Relaxed surfaces of Nb2In (I4/mmm)

Miller indices refer to the conventional cell with roughly a = 3.5 Å, c = 9.6 Å. A slab's termination, or an adsorbate's site, needn't be the most stable one. Unless it was free, the lattice is the bulk crystal's, which may come from another functional.

A (001) slab (2 In and 4 Nb atoms), relaxed in RPBE with the first 3 atoms held:
6
Lattice="3.5286 0 0 0 3.5286 0 0 0 22.6677" pbc="T T F"
In 0 0 6.157
Nb 1.764 1.764 7.896
Nb 0 0 9.205
In 1.764 1.764 10.941
Nb 0 0 12.702
Nb 1.764 1.764 13.927

A (001) slab with H added as an adsorbate (1 H, 8 In and 16 Nb atoms), relaxed in RPBE with the first 12 atoms held:
25
Lattice="7.0572 0 0 0 7.0572 0 0 0 22.6677" pbc="T T F"
In 0 0 6.157
In 3.529 0 6.157
In 0 3.529 6.157
In 3.529 3.529 6.157
Nb 1.764 1.764 7.896
Nb 5.293 1.764 7.896
Nb 1.764 5.293 7.896
Nb 5.293 5.293 7.896
Nb 0 0 9.205
Nb 3.529 0 9.205
Nb 0 3.529 9.205
Nb 3.529 3.529 9.205
In 1.749 5.334 10.943
In 5.308 5.334 10.943
In 1.746 1.731 10.954
In 5.311 1.731 10.954
Nb 3.529 3.558 12.596
Nb 0 3.537 12.685
Nb 3.529 0.011 12.761
Nb 0 7.039 12.835
Nb 1.8 5.212 13.93
Nb 5.257 5.212 13.93
Nb 1.791 1.795 13.957
Nb 5.267 1.795 13.957
H 0 0.889 14.57

A (001) slab with H added as an adsorbate (1 H, 8 In and 16 Nb atoms), relaxed in RPBE with the first 12 atoms held:
25
Lattice="7.0572 0 0 0 7.0572 0 0 0 22.6677" pbc="T T F"
In 0 0 6.157
In 3.529 0 6.157
In 0 3.529 6.157
In 3.529 3.529 6.157
Nb 1.764 1.764 7.896
Nb 5.293 1.764 7.896
Nb 1.764 5.293 7.896
Nb 5.293 5.293 7.896
Nb 0 0 9.205
Nb 3.529 0 9.205
Nb 0 3.529 9.205
Nb 3.529 3.529 9.205
In 5.317 1.744 10.948
In 1.744 5.317 10.948
In 5.31 5.31 10.943
In 1.744 1.744 10.954
Nb 3.543 3.543 12.617
Nb 3.529 0.008 12.733
Nb 0.008 3.529 12.733
Nb 7.044 7.044 12.79
Nb 5.258 1.779 13.942
Nb 5.237 5.237 13.933
Nb 1.779 5.258 13.942
Nb 1.78 1.78 13.963
H 0.409 0.409 14.64

A (001) slab with H added as an adsorbate (1 H, 8 In and 16 Nb atoms), relaxed in RPBE with the first 12 atoms held:
25
Lattice="7.0572 0 0 0 7.0572 0 0 0 22.6677" pbc="T T F"
In 0 0 6.157
In 3.529 0 6.157
In 0 3.529 6.157
In 3.529 3.529 6.157
Nb 1.764 1.764 7.896
Nb 5.293 1.764 7.896
Nb 1.764 5.293 7.896
Nb 5.293 5.293 7.896
Nb 0 0 9.205
Nb 3.529 0 9.205
Nb 0 3.529 9.205
Nb 3.529 3.529 9.205
In 1.765 1.765 10.951
In 5.292 1.765 10.951
In 1.765 5.292 10.951
In 5.292 5.292 10.951
Nb 0 0 12.687
Nb 3.529 3.529 12.694
Nb 3.529 0 12.751
Nb 0 3.529 12.751
Nb 1.752 1.752 13.95
Nb 5.305 1.752 13.95
Nb 1.752 5.305 13.95
Nb 5.305 5.305 13.95
H 0 0 14.628

A (001) slab with In3 beyond the crystal's formula (5 In and 4 Nb atoms), relaxed in r2SCAN:
9
Lattice="3.4984 0 0 0 3.4984 0 0 0 27.7015" pbc="T T F"
In 0 0 6.94
In 1.749 1.749 9.123
Nb 0 0 10.833
Nb 1.749 1.749 12.132
In 0 0 13.851
Nb 1.749 1.749 15.57
Nb 0 0 16.868
In 1.749 1.749 18.578
In 0 0 20.761

A (001) slab with In4 beyond the crystal's formula (8 In and 8 Nb atoms), relaxed in r2SCAN:
16
Lattice="3.4984 0 0 0 6.9968 0 0 0 33.7656" pbc="T T F"
In 0 0 10.153
In 1.749 1.82 12.144
In 1.749 5.177 12.144
Nb 0 0 13.852
Nb 0 3.498 13.875
Nb 1.749 1.742 15.18
Nb 1.749 5.255 15.18
In 0 0 16.883
In 0 3.498 16.883
Nb 1.749 1.742 18.586
Nb 1.749 5.255 18.586
Nb 0 0 19.913
Nb 0 3.498 19.89
In 1.749 1.82 21.622
In 1.749 5.177 21.622
In 0 0 23.613

A (001) slab with In beyond the crystal's formula (3 In and 4 Nb atoms), relaxed in r2SCAN:
7
Lattice="3.4984 0 0 0 3.4984 0 0 0 24.2728" pbc="T T F"
In 0 0 7.456
Nb 1.749 1.749 9.112
Nb 0 0 10.465
In 1.749 1.749 12.136
Nb 0 0 13.808
Nb 1.749 1.749 15.16
In 0 0 16.817
